Relaxed point defects in Nb9PO25 (C2)

Each is one defect in a periodic cell, named by the atoms that it adds and removes. Nearby atoms may have rearranged, and its site needn't be the most stable one. Unless it was free, the lattice is the bulk crystal's, which may come from another functional.

O in place of one Nb atom (Nb26O76P3, charge -4, atomic moments summing to 0.8 μB), loosely relaxed in r2SCAN:
105
Lattice="0 -11.5001 0 0.0005 -5.75 11.0685 -11.0697 -5.75 -0.0003" pbc="T T T"
Nb -11.051 -13.388 0.031
Nb -11.035 -9.499 0.046
O -0.009 -5.739 0.034
O -0.075 -1.888 0.019
Nb -0.08 -11.42 0.393
O -4.417 -7.592 0.394
O -4.311 -3.793 0.447
O -4.585 -11.454 0.467
O -9.126 -5.762 0.535
O -9.197 -13.469 0.712
O -9.213 -9.504 0.848
Nb -7.415 -13.384 1.201
Nb -7.411 -9.559 1.231
Nb -7.436 -5.717 1.197
O -7.004 -15.301 1.472
O -7.125 -11.462 1.547
O -7.025 -7.619 1.548
O -0.663 -7.761 1.894
O -0.736 -3.849 1.859
O -0.275 -11.324 2.142
O -5.439 -13.403 2.201
O -5.368 -9.535 2.199
Nb -4.861 -7.629 2.236
O -5.444 -5.693 2.203
Nb -4.869 -3.828 2.314
Nb -4.858 -11.514 2.451
O -3.198 -11.68 2.891
O -3.184 -7.45 2.875
O -3.205 -3.908 2.98
O -8.135 -17.105 3.147
O -8.027 -13.429 3.207
O -7.99 -9.527 3.263
Nb -1.263 -7.685 3.646
Nb -1.216 -3.849 3.663
O -2.147 -9.528 3.826
O -1.605 -13.57 4.132
O -1.561 -5.778 4.079
O -5.706 -15.238 4.229
O -5.69 -7.551 4.203
O -10.539 -17.666 4.254
O -10.508 -13.185 4.343
O -5.759 -11.354 4.295
O -10.524 -9.693 4.39
O -0.858 -9.564 4.452
Nb -8.77 -17.238 4.853
Nb -8.719 -13.382 4.884
Nb -8.66 -9.593 4.938
O -4.293 -13.533 5.314
O -9.012 -15.35 5.366
O -4.309 -9.672 5.37
O -4.276 -5.862 5.357
P -5.544 -14.411 5.502
O -8.72 -11.514 5.472
O -8.821 -7.707 5.463
P -5.558 -6.703 5.461
O -6.821 -17.369 5.641
P -5.55 -10.525 5.567
O -2.232 -7.661 5.639
O -2.261 -15.417 5.679
O -6.811 -13.6 5.733
O -2.321 -11.487 5.827
O -6.795 -9.67 5.808
Nb -2.376 -13.34 5.953
Nb -2.374 -9.565 6.068
Nb -2.413 -5.737 6.211
O -0.531 -13.494 6.693
O -0.514 -5.822 6.671
O -5.301 -15.247 6.77
O -5.354 -11.409 6.802
O -5.381 -7.532 6.76
O -9.592 -17.263 6.937
O -0.593 -9.609 7.027
O -9.522 -13.459 7.057
O -9.534 -9.607 7.091
Nb -9.888 -19.19 7.425
Nb -9.871 -15.346 7.485
Nb -9.903 -11.533 7.544
O -2.981 -13.523 7.799
O -3.094 -9.438 7.78
O -2.969 -5.73 7.944
O -7.808 -15.435 7.955
O -7.865 -19.147 8.062
O -7.879 -11.546 8.139
Nb -6.145 -15.368 8.631
Nb -6.155 -7.682 8.615
Nb -6.164 -11.528 8.678
O -5.656 -17.231 8.824
O -5.656 -13.411 8.798
O -5.678 -9.556 8.821
O -10.339 -19.075 9.202
O -10.469 -11.552 9.22
O -10.122 -15.365 9.322
O -3.995 -11.477 9.426
O -4.053 -7.647 9.537
O -4.06 -15.328 9.553
Nb -3.542 -13.415 9.649
Nb -3.554 -9.57 9.73
Nb -3.632 -17.247 9.936
O -1.792 -9.605 10.233
O -1.865 -13.377 10.375
O -6.696 -19.081 10.537
O -6.771 -15.263 10.526
O -6.555 -11.448 10.573
O -1.969 -17.256 10.679
O -0.047 -15.311 10.942

O in place of one P atom (Nb27O76P2, charge +1), loosely relaxed in r2SCAN:
105
Lattice="0 -11.5001 0 0.0005 -5.75 11.0685 -11.0697 -5.75 -0.0003" pbc="T T T"
O -10.952 -15.256 0.001
Nb -0.017 -11.321 -0.001
O -10.958 -7.59 0.023
O -11.005 -11.421 0.077
O -4.315 -11.503 0.445
O -4.396 -7.532 0.492
O -4.362 -3.723 0.512
O -9.188 -13.351 0.691
O -9.207 -5.704 0.744
O -9.228 -9.564 0.807
Nb -7.439 -13.362 1.207
Nb -7.449 -9.552 1.224
Nb -7.484 -5.712 1.308
O -7.013 -15.28 1.539
O -6.983 -11.453 1.599
O -7.045 -7.629 1.577
O -0.734 -11.492 1.835
O -0.737 -7.706 1.84
O -0.797 -3.799 1.81
O -5.358 -9.54 2.087
Nb -4.809 -11.486 2.222
O -5.415 -5.703 2.246
O -5.423 -13.342 2.311
Nb -4.913 -7.66 2.399
Nb -4.935 -3.819 2.409
O -3.185 -11.578 3.002
O -3.225 -7.728 3.009
O -3.24 -3.882 3.025
O -8.062 -13.373 3.213
O -8.021 -17.194 3.259
O -7.9 -9.601 3.297
Nb -1.186 -11.553 3.623
Nb -1.212 -7.732 3.613
Nb -1.263 -3.865 3.571
O -1.547 -13.473 4.02
O -1.527 -9.65 4.027
O -1.545 -5.799 4.014
O -5.747 -15.226 4.28
O -10.568 -9.657 4.316
O -5.746 -7.596 4.274
O -10.527 -17.378 4.358
O -10.57 -13.519 4.379
O -5.133 -10.305 4.388
Nb -8.676 -13.419 4.9
Nb -8.745 -9.599 4.885
Nb -8.649 -17.259 4.959
O -4.179 -9.84 5.125
O -4.303 -13.478 5.299
O -4.276 -5.903 5.324
O -8.845 -15.383 5.431
O -8.875 -11.551 5.412
P -5.54 -14.357 5.526
O -8.81 -7.732 5.452
P -5.53 -6.755 5.538
O -2.255 -15.381 5.607
O -2.163 -11.574 5.648
O -2.244 -7.729 5.606
O -6.803 -13.51 5.718
O -6.786 -17.399 5.763
O -6.307 -10.945 5.852
Nb -2.431 -13.426 6.142
O -6.99 -9.778 6.137
Nb -2.413 -9.617 6.143
Nb -2.382 -5.765 6.071
O -0.526 -13.537 6.663
O -0.553 -9.66 6.707
O -0.524 -5.858 6.66
O -5.324 -15.187 6.794
O -5.366 -11.199 6.782
O -5.326 -7.61 6.793
O -9.552 -17.296 7.005
O -9.544 -13.474 7.018
O -9.583 -9.641 7.04
Nb -9.894 -19.214 7.436
Nb -9.876 -15.373 7.43
Nb -9.871 -11.548 7.448
O -3.04 -13.387 7.836
O -3.089 -9.562 7.811
O -3.009 -5.7 7.791
O -7.866 -15.386 8.029
O -7.885 -19.211 8.082
O -7.875 -11.587 8.081
Nb -6.184 -19.175 8.656
Nb -6.181 -15.335 8.653
O -5.642 -17.209 8.799
O -5.657 -13.371 8.832
Nb -6.219 -11.492 8.797
O -5.685 -9.536 8.933
O -10.399 -19.119 9.196
O -10.328 -15.353 9.213
O -10.371 -11.52 9.207
O -4.051 -15.298 9.54
O -4.055 -11.451 9.485
O -4.018 -7.622 9.478
Nb -3.575 -17.215 9.689
Nb -3.641 -13.373 9.848
Nb -3.635 -9.542 9.846
O -1.842 -17.198 10.298
O -1.867 -13.369 10.345
O -1.842 -9.539 10.294
O -6.64 -19.03 10.574
O -6.724 -15.274 10.551
O -6.686 -11.453 10.62
Nb -0.003 -9.408 11.04
Nb -0.015 -13.238 11.061

O in place of one P atom (Nb27O76P2, charge +3), loosely relaxed in r2SCAN:
105
Lattice="0 -11.5001 0 0.0005 -5.75 11.0685 -11.0697 -5.75 -0.0003" pbc="T T T"
O -11.029 -11.405 0.152
O -11.057 -7.584 0.16
O -4.326 -11.489 0.362
O -4.383 -7.562 0.433
O -4.295 -3.809 0.517
O -9.172 -5.688 0.606
O -9.176 -13.42 0.669
O -9.262 -9.542 0.899
Nb -7.434 -13.393 1.231
Nb -7.481 -9.557 1.262
Nb -7.508 -5.739 1.348
O -7.004 -15.311 1.536
O -6.984 -11.467 1.599
O -7.048 -7.647 1.641
O -0.707 -7.722 1.842
O -0.914 -3.804 1.771
O -0.693 -11.396 1.856
Nb -4.832 -11.49 2.083
O -5.365 -9.556 2.141
Nb -4.859 -7.646 2.233
O -5.419 -13.365 2.257
O -5.462 -5.74 2.344
Nb -4.955 -3.831 2.402
O -3.23 -11.555 2.966
O -3.217 -7.7 2.988
O -3.278 -3.874 3.073
O -8.193 -17.184 3.206
O -8.084 -13.383 3.204
O -7.847 -9.636 3.352
Nb -1.321 -3.834 3.528
Nb -1.273 -11.503 3.573
Nb -1.223 -7.715 3.586
O -1.572 -13.428 4.012
O -1.531 -5.782 3.997
O -1.602 -9.621 4.075
O -10.57 -9.621 4.211
O -5.763 -15.212 4.267
O -10.591 -13.549 4.409
O -5.669 -7.827 4.366
O -10.629 -17.319 4.45
O -5.05 -10.403 4.46
Nb -8.771 -17.268 4.938
Nb -8.701 -13.44 4.897
Nb -8.826 -9.61 4.87
O -4.708 -9.353 4.975
O -4.319 -13.49 5.318
O -4.254 -5.941 5.254
O -8.873 -11.548 5.421
O -8.84 -7.737 5.44
O -8.811 -15.391 5.451
P -5.564 -14.371 5.535
O -6.78 -17.47 5.556
O -2.234 -15.354 5.596
O -2.35 -11.481 5.62
O -2.239 -7.73 5.623
P -5.491 -6.766 5.558
O -6.821 -13.51 5.714
O -6.346 -10.971 5.934
Nb -2.341 -5.752 6.027
Nb -2.431 -13.392 6.077
O -6.888 -9.793 6.172
Nb -2.143 -9.588 6.251
O -0.53 -13.425 6.635
O -0.51 -5.863 6.638
O -5.349 -15.218 6.793
O -5.423 -11.291 6.843
O -5.303 -7.546 6.846
O -0.447 -9.67 6.892
O -9.494 -17.287 7.041
O -9.503 -13.473 7.039
O -9.592 -9.635 7.015
Nb -9.896 -19.207 7.429
Nb -9.852 -11.553 7.45
Nb -9.639 -15.365 7.546
O -3.167 -9.562 7.74
O -3.029 -5.674 7.732
O -3.018 -13.415 7.795
O -7.758 -15.405 8.04
O -7.875 -19.231 8.074
O -7.885 -11.542 8.154
Nb -6.193 -19.19 8.706
Nb -6.061 -15.34 8.734
O -5.618 -17.223 8.835
O -5.626 -13.379 8.836
Nb -6.225 -11.51 8.887
O -5.695 -9.557 8.965
O -10.391 -19.105 9.192
O -10.413 -11.552 9.185
O -10.157 -15.303 9.304
O -4.028 -11.469 9.445
O -3.996 -15.308 9.522
O -3.998 -7.654 9.472
Nb -3.509 -17.269 9.611
Nb -3.547 -13.372 9.738
Nb -3.602 -9.567 9.826
O -1.784 -9.556 10.164
O -1.821 -17.293 10.28
O -1.834 -13.301 10.326
O -6.633 -19.031 10.597
O -6.734 -15.267 10.584
O -6.588 -11.523 10.712
Nb -11.054 -22.81 11.044
O -0.036 -15.247 11.045
Nb -0.011 -9.388 11.041
Nb -11.028 -18.965 11.063

O in place of one P atom (Nb27O76P2, charge -1), loosely relaxed in r2SCAN:
105
Lattice="0 -11.5001 0 0.0005 -5.75 11.0685 -11.0697 -5.75 -0.0003" pbc="T T T"
Nb -11.006 -17.08 0.05
Nb -0.061 -3.656 0.053
O -4.369 -11.503 0.401
O -4.372 -7.589 0.541
O -4.342 -3.712 0.555
O -9.216 -13.416 0.701
O -9.211 -5.694 0.751
O -9.282 -9.515 0.858
Nb -7.435 -13.395 1.203
Nb -7.37 -5.722 1.164
Nb -7.5 -9.56 1.313
O -7.021 -15.288 1.545
O -7.016 -11.479 1.569
O -7.017 -7.653 1.557
O -0.84 -3.766 1.831
O -0.738 -11.524 1.855
O -0.704 -7.659 1.854
Nb -4.841 -11.509 2.182
O -5.355 -9.56 2.156
O -5.427 -5.717 2.238
O -5.45 -13.368 2.288
Nb -4.917 -7.685 2.424
Nb -4.924 -15.328 2.466
O -3.221 -11.587 2.967
O -3.218 -7.67 3.014
O -3.261 -3.865 3.09
O -8.047 -17.233 3.238
O -8.099 -13.363 3.207
O -7.848 -9.597 3.308
Nb -1.215 -11.521 3.641
Nb -1.22 -7.703 3.611
Nb -1.165 -3.827 3.677
O -1.596 -9.614 4.037
O -1.524 -5.78 4.045
O -1.555 -13.415 4.078
O -5.792 -11.193 4.227
O -5.818 -15.22 4.302
O -10.555 -9.593 4.315
O -5.717 -7.602 4.302
O -10.578 -17.21 4.382
O -10.596 -13.55 4.403
O -4.174 -9.821 4.773
Nb -8.639 -17.225 4.918
Nb -8.69 -13.387 4.906
Nb -8.49 -9.559 5.049
O -5.238 -10.462 5.153
O -4.31 -13.536 5.268
O -4.265 -5.859 5.312
O -8.806 -15.343 5.445
O -8.934 -11.529 5.387
O -8.962 -7.633 5.42
P -5.584 -14.352 5.549
P -5.501 -6.723 5.549
O -2.199 -15.339 5.647
O -2.292 -11.504 5.642
O -2.282 -7.72 5.62
O -6.809 -13.447 5.719
O -6.782 -17.409 5.766
O -7.049 -9.562 6.099
Nb -2.329 -5.75 6.101
Nb -2.497 -13.392 6.158
Nb -2.275 -9.581 6.225
O -0.584 -13.374 6.712
O -0.529 -5.879 6.711
O -5.369 -15.158 6.824
O -0.516 -9.626 6.797
O -5.266 -7.586 6.794
O -9.567 -13.447 7.036
O -5.023 -11.614 7.039
O -9.65 -9.584 7.016
O -9.548 -17.234 7.056
Nb -9.916 -19.151 7.398
Nb -9.748 -15.333 7.533
Nb -9.787 -11.503 7.481
O -3.134 -9.544 7.799
O -3.049 -5.675 7.777
O -3.055 -13.461 7.86
O -7.868 -11.564 7.949
O -7.885 -19.154 8.053
O -7.823 -15.326 8.061
Nb -6.065 -11.492 8.461
Nb -6.183 -19.17 8.624
O -5.653 -17.223 8.805
Nb -6.138 -15.323 8.763
O -5.675 -9.535 8.895
O -5.672 -13.413 8.987
O -10.352 -19.147 9.202
O -10.325 -11.441 9.23
O -10.26 -15.329 9.278
O -4.027 -7.633 9.484
O -4.045 -15.317 9.566
O -4.043 -11.459 9.581
Nb -3.538 -17.242 9.696
Nb -3.648 -13.375 9.883
Nb -3.663 -9.549 9.876
O -1.857 -9.562 10.248
O -1.836 -17.236 10.295
O -1.873 -13.34 10.345
O -6.68 -19.072 10.559
O -6.764 -15.36 10.608
O -6.68 -11.452 10.574
Nb -11.057 -19.001 11.039
O -0.126 -15.262 11.031
O -0.066 -7.584 10.963
O -0.034 -11.421 11.054

O in place of one P atom (Nb27O76P2, charge -3), loosely relaxed in r2SCAN:
105
Lattice="0 -11.5001 0 0.0005 -5.75 11.0685 -11.0697 -5.75 -0.0003" pbc="T T T"
Nb -0.034 -3.673 0.035
O -4.371 -11.478 0.527
O -4.375 -7.55 0.506
O -4.435 -3.793 0.516
O -9.215 -13.403 0.716
O -9.218 -9.55 0.661
O -9.24 -5.734 0.72
Nb -7.407 -13.405 1.153
Nb -7.449 -5.722 1.153
Nb -7.491 -9.545 1.295
O -7.064 -11.464 1.412
O -7.06 -15.318 1.518
O -7.001 -7.607 1.469
O -0.806 -11.497 1.811
O -0.695 -7.632 1.847
O -0.664 -3.766 1.879
O -5.393 -9.521 2.144
O -5.459 -13.419 2.159
O -5.444 -5.709 2.242
Nb -4.922 -15.321 2.437
Nb -4.915 -7.668 2.396
Nb -5.087 -11.485 2.605
O -3.213 -7.68 2.992
O -3.232 -3.822 3.015
O -8.072 -17.261 3.176
O -8.076 -13.425 3.182
O -3.302 -11.519 3.207
O -7.996 -9.434 3.173
Nb -1.351 -11.489 3.589
Nb -1.198 -7.661 3.625
Nb -1.131 -3.827 3.701
O -6.227 -11.421 3.939
O -1.578 -9.571 4.026
O -1.546 -5.761 4.024
O -1.548 -13.407 4.065
O -10.619 -17.214 4.31
O -5.801 -15.19 4.294
O -5.728 -7.597 4.269
O -10.559 -13.476 4.383
O -10.565 -9.627 4.423
Nb -8.76 -17.267 4.845
Nb -8.624 -13.414 4.891
Nb -8.406 -9.606 5.022
O -4.28 -13.547 5.323
O -4.297 -5.834 5.25
O -8.803 -15.352 5.396
O -8.881 -11.547 5.398
O -8.957 -7.665 5.378
O -4.187 -9.838 5.474
P -5.55 -6.694 5.495
O -2.227 -15.337 5.644
P -5.551 -14.372 5.567
O -2.269 -7.66 5.624
O -6.826 -17.395 5.7
O -2.149 -11.506 5.723
O -6.772 -13.47 5.794
O -4.97 -10.976 5.819
O -6.992 -9.48 6.035
Nb -2.437 -13.352 6.162
Nb -2.381 -9.512 6.212
Nb -2.457 -5.702 6.154
O -0.446 -9.613 6.589
O -0.54 -13.499 6.699
O -0.55 -5.836 6.706
O -5.34 -15.218 6.816
O -5.259 -7.496 6.774
O -9.546 -17.268 6.998
O -9.507 -13.438 7.026
O -9.558 -9.611 7.014
O -4.705 -11.349 7.161
Nb -9.874 -19.185 7.382
Nb -9.847 -15.347 7.438
Nb -9.876 -11.519 7.403
O -3.075 -5.686 7.824
O -2.994 -13.431 7.875
O -7.788 -11.532 7.895
O -7.857 -19.153 8.013
O -2.858 -9.466 7.957
O -7.863 -15.374 8.065
Nb -6.131 -11.499 8.579
Nb -6.151 -7.681 8.575
Nb -6.185 -15.332 8.743
O -5.64 -13.38 8.85
O -5.649 -9.531 8.849
O -5.661 -17.225 8.87
O -10.334 -19.143 9.179
O -10.438 -15.333 9.168
O -10.277 -11.451 9.189
O -4.068 -7.639 9.521
O -4.057 -15.298 9.554
O -4.006 -11.462 9.569
Nb -3.692 -17.234 9.93
Nb -3.626 -13.393 9.862
Nb -3.654 -9.55 9.884
O -1.852 -17.236 10.288
O -1.856 -13.414 10.373
O -6.725 -19.144 10.497
O -6.711 -11.406 10.49
O -1.908 -9.537 10.484
O -6.69 -15.225 10.567
O -11.015 -13.347 10.92
O -11.048 -21.02 10.981
Nb -11.041 -19.012 11.046
O -11.052 -17.177 10.971
Nb -0.043 -17.104 11.047

O in place of one P atom (Nb27O76P2, charge -5), loosely relaxed in r2SCAN:
105
Lattice="0 -11.5001 0 0.0005 -5.75 11.0685 -11.0697 -5.75 -0.0003" pbc="T T T"
Nb -11.004 -17.112 0.041
O -11.046 -11.431 0.026
O -0.119 -9.52 0.056
O -0.155 -1.843 0.092
O -4.303 -3.807 0.498
O -4.395 -11.465 0.55
O -4.299 -7.603 0.56
O -9.2 -13.441 0.699
O -9.201 -9.477 0.716
O -9.217 -5.727 0.802
Nb -7.347 -5.733 1.122
Nb -7.42 -13.416 1.22
Nb -7.47 -9.535 1.361
O -6.958 -15.323 1.47
O -6.919 -7.623 1.473
O -7.101 -11.482 1.592
O -0.765 -11.467 1.884
O -0.701 -7.606 1.867
O -0.686 -3.852 1.855
O -5.391 -13.416 2.166
O -5.354 -9.543 2.211
O -5.386 -5.727 2.213
Nb -4.837 -3.827 2.356
Nb -4.922 -11.495 2.481
Nb -4.874 -7.67 2.479
O -3.174 -7.603 3.041
O -3.185 -3.85 3.041
O -3.237 -11.55 3.12
O -7.996 -17.237 3.24
O -8.076 -13.688 3.185
O -7.941 -9.286 3.221
Nb -1.195 -11.505 3.668
Nb -1.112 -7.662 3.677
Nb -1.081 -3.825 3.669
O -1.521 -9.582 4.04
O -1.55 -13.414 4.064
O -6.003 -11.548 4.086
O -1.415 -5.747 4.106
O -5.732 -15.252 4.275
O -10.464 -13.509 4.337
O -5.764 -7.517 4.296
O -10.536 -17.256 4.367
O -7.347 -11.531 4.379
O -10.503 -9.456 4.373
Nb -8.612 -17.229 4.917
Nb -8.515 -13.273 4.9
O -4.133 -9.546 5.031
Nb -8.385 -9.669 5.056
O -4.265 -13.579 5.297
O -4.234 -5.862 5.3
O -8.806 -15.335 5.442
O -9.281 -11.485 5.43
O -8.869 -7.632 5.465
P -5.501 -14.458 5.56
P -5.494 -6.681 5.557
O -2.178 -15.348 5.678
O -2.207 -11.524 5.668
O -2.14 -7.642 5.65
O -6.754 -17.347 5.806
O -6.755 -13.603 5.815
Nb -2.681 -9.565 6.001
O -7.006 -9.509 6.123
Nb -2.448 -13.39 6.151
Nb -2.346 -5.743 6.214
O -0.535 -13.432 6.72
O -0.519 -9.602 6.679
O -5.263 -15.255 6.834
O -5.251 -7.524 6.814
O -5.039 -11.498 6.919
O -0.562 -5.792 6.919
O -9.503 -13.413 6.972
O -9.539 -17.238 7.054
O -9.566 -9.589 7.071
Nb -9.925 -15.311 7.349
Nb -9.861 -19.156 7.373
Nb -9.78 -11.513 7.483
O -3.115 -9.494 7.839
O -3.02 -13.419 7.859
O -7.839 -11.574 7.896
O -3.099 -5.731 7.862
O -7.859 -19.119 8.088
O -7.845 -15.319 8.087
Nb -6.017 -11.471 8.368
Nb -6.154 -19.159 8.644
Nb -6.195 -15.311 8.769
O -5.649 -17.22 8.875
O -5.633 -13.404 8.907
O -5.675 -9.524 8.884
O -10.325 -19.161 9.205
O -10.336 -15.218 9.207
O -10.263 -11.511 9.305
O -4.056 -11.467 9.542
O -4.01 -15.301 9.584
O -4.043 -7.63 9.576
Nb -3.59 -9.556 9.759
Nb -3.625 -17.221 9.901
Nb -3.658 -13.378 9.882
O -1.848 -17.214 10.335
O -1.847 -13.323 10.305
O -1.832 -9.608 10.305
O -6.739 -11.46 10.504
O -6.689 -19.085 10.567
O -6.675 -15.327 10.63
Nb -11.058 -19.025 11.035
Nb -11.045 -15.177 11.031

O in place of one P atom (Nb27O76P2, charge +2, atomic moments summing to 0.8 μB), loosely relaxed in r2SCAN:
105
Lattice="0 -11.5001 0 0.0005 -5.75 11.0685 -11.0697 -5.75 -0.0003" pbc="T T T"
O -0.021 -5.656 0.141
O -0.002 -1.831 0.07
O -4.451 -11.496 0.306
O -4.402 -7.596 0.494
O -4.309 -3.735 0.514
O -9.168 -5.682 0.621
O -9.189 -13.401 0.658
O -9.249 -9.551 0.836
Nb -7.434 -13.381 1.197
Nb -7.468 -9.564 1.231
Nb -7.485 -5.734 1.331
O -7.013 -15.294 1.55
O -7.002 -11.465 1.592
O -7.052 -7.649 1.593
O -0.85 -3.761 1.801
O -0.581 -11.442 1.884
O -0.697 -7.708 1.855
Nb -4.807 -11.501 2.071
O -5.381 -9.575 2.179
O -5.428 -13.35 2.274
O -5.426 -5.717 2.268
Nb -4.91 -7.672 2.38
Nb -4.949 -3.827 2.39
O -3.139 -11.559 2.806
O -3.22 -7.716 3.004
O -3.266 -3.883 3.057
O -8.107 -17.2 3.236
O -8.098 -13.371 3.195
O -7.908 -9.609 3.309
Nb -1.315 -3.821 3.549
Nb -1.204 -11.525 3.594
Nb -1.215 -7.717 3.596
O -1.574 -13.433 4.023
O -1.548 -5.781 4.004
O -1.555 -9.634 4.057
O -5.748 -15.212 4.269
O -10.592 -9.63 4.28
O -5.738 -7.629 4.276
O -10.591 -13.521 4.421
O -4.871 -10.706 4.449
O -10.583 -17.345 4.452
Nb -8.692 -13.42 4.889
Nb -8.81 -9.593 4.868
Nb -8.695 -17.253 4.958
O -4.319 -9.738 4.952
O -4.313 -13.458 5.291
O -4.289 -5.902 5.326
O -8.825 -15.372 5.437
O -8.88 -11.535 5.418
P -5.549 -14.345 5.518
O -8.82 -7.727 5.45
P -5.548 -6.76 5.527
O -2.253 -15.352 5.616
O -2.306 -11.5 5.61
O -2.27 -7.737 5.609
O -6.801 -17.401 5.718
O -6.813 -13.498 5.7
O -6.431 -10.984 6.009
Nb -2.388 -5.753 6.016
Nb -2.445 -13.393 6.134
O -6.946 -9.762 6.143
Nb -2.179 -9.598 6.23
O -0.517 -5.878 6.61
O -0.536 -13.432 6.65
O -5.321 -15.169 6.789
O -0.454 -9.647 6.833
O -5.343 -7.616 6.781
O -5.437 -11.228 6.901
O -9.505 -17.277 7.039
O -9.504 -13.461 7.045
O -9.609 -9.626 7.024
Nb -9.894 -19.198 7.427
Nb -9.893 -11.539 7.432
Nb -9.669 -15.352 7.526
O -3.045 -13.379 7.826
O -3.138 -9.581 7.759
O -2.954 -5.69 7.766
O -7.769 -15.388 8.025
O -7.885 -19.226 8.084
O -7.915 -11.544 8.176
Nb -6.179 -19.193 8.653
Nb -6.068 -15.35 8.696
O -5.609 -17.229 8.772
O -5.65 -13.383 8.874
Nb -6.241 -11.513 8.861
O -5.701 -9.544 8.969
O -10.395 -19.1 9.191
O -10.459 -11.511 9.176
O -10.199 -15.33 9.278
O -3.995 -7.648 9.44
O -4.005 -15.31 9.504
O -4.049 -11.463 9.489
Nb -3.516 -17.26 9.625
Nb -3.613 -13.372 9.848
Nb -3.615 -9.562 9.827
O -1.804 -9.558 10.198
O -1.858 -13.321 10.343
O -1.872 -17.268 10.399
O -6.642 -19.026 10.573
O -6.719 -15.302 10.562
O -6.59 -11.464 10.707
Nb -0.012 -9.393 11.044
Nb -11.049 -22.805 11.053
Nb -11.051 -18.967 11.053
O -0.063 -15.241 11.055

O in place of one P atom (Nb27O76P2, charge -2, atomic moments summing to 0.9 μB), loosely relaxed in r2SCAN:
105
Lattice="0 -11.5001 0 0.0005 -5.75 11.0685 -11.0697 -5.75 -0.0003" pbc="T T T"
Nb -0.035 -3.671 0.058
O -4.342 -11.473 0.514
O -4.392 -7.548 0.488
O -4.42 -3.824 0.505
O -9.21 -13.373 0.722
O -9.215 -9.604 0.665
O -9.254 -5.721 0.75
Nb -7.396 -13.412 1.146
Nb -7.488 -9.563 1.292
Nb -7.505 -5.734 1.256
O -7.029 -11.475 1.405
O -7.065 -15.329 1.517
O -7.022 -7.618 1.478
O -0.814 -11.496 1.792
O -0.698 -7.637 1.849
O -0.698 -3.793 1.872
O -5.446 -13.43 2.121
O -5.397 -9.534 2.151
O -5.443 -5.717 2.255
Nb -4.911 -7.677 2.387
Nb -4.93 -3.833 2.439
Nb -5.076 -11.499 2.599
O -3.211 -7.696 2.978
O -3.239 -3.823 3.013
O -8.072 -17.257 3.206
O -8.067 -13.422 3.178
O -3.289 -11.535 3.193
O -8.001 -9.47 3.167
Nb -1.35 -11.503 3.563
Nb -1.202 -7.676 3.628
Nb -1.162 -3.842 3.698
O -6.158 -11.489 3.984
O -1.59 -9.585 4.033
O -1.558 -5.777 4.031
O -1.54 -13.414 4.063
O -10.618 -17.191 4.305
O -5.783 -15.165 4.293
O -5.729 -7.609 4.257
O -10.563 -13.485 4.385
O -10.593 -9.637 4.42
Nb -8.785 -17.251 4.883
Nb -8.622 -13.404 4.883
Nb -8.466 -9.58 5.004
O -4.306 -5.842 5.244
O -4.295 -13.491 5.338
O -8.801 -15.341 5.406
O -8.887 -11.537 5.395
O -4.202 -9.889 5.392
O -9.007 -7.649 5.378
P -5.56 -6.704 5.482
O -2.243 -15.347 5.641
P -5.551 -14.349 5.572
O -2.284 -7.69 5.621
O -6.833 -17.403 5.694
O -2.132 -11.512 5.721
O -6.788 -13.473 5.805
O -5.109 -10.725 5.967
O -7.049 -9.421 6.014
Nb -2.469 -5.728 6.142
Nb -2.434 -13.371 6.156
Nb -2.255 -9.546 6.229
O -0.41 -9.577 6.62
O -0.545 -13.497 6.71
O -0.555 -5.851 6.715
O -5.321 -15.21 6.808
O -5.265 -7.514 6.759
O -9.56 -17.252 7.008
O -9.489 -13.432 7.035
O -9.575 -9.604 7.023
O -4.665 -11.346 7.086
Nb -9.882 -19.183 7.402
Nb -9.878 -11.514 7.398
Nb -9.755 -15.33 7.491
O -3.088 -5.703 7.808
O -2.995 -13.425 7.865
O -7.783 -11.517 7.915
O -2.894 -9.46 7.908
O -7.858 -19.123 8.004
O -7.821 -15.382 8.048
Nb -6.153 -7.677 8.561
Nb -6.137 -15.321 8.745
Nb -6.182 -11.49 8.719
O -5.616 -13.359 8.805
O -5.633 -9.549 8.793
O -5.659 -17.229 8.867
O -10.33 -19.147 9.191
O -10.386 -15.308 9.189
O -10.258 -11.468 9.194
O -4.052 -15.297 9.538
O -3.998 -11.46 9.544
O -4.08 -7.645 9.515
Nb -3.688 -17.24 9.912
Nb -3.609 -13.385 9.858
Nb -3.649 -9.545 9.881
O -1.839 -17.253 10.249
O -1.851 -13.427 10.373
O -1.886 -9.496 10.418
O -6.726 -19.187 10.481
O -6.683 -15.194 10.55
O -6.739 -11.43 10.527
O -0.012 -11.425 10.945
O -11.036 -21.018 10.986
Nb -0.057 -17.098 11.015
O -10.973 -13.349 10.976
Nb -11.032 -19.004 11.065
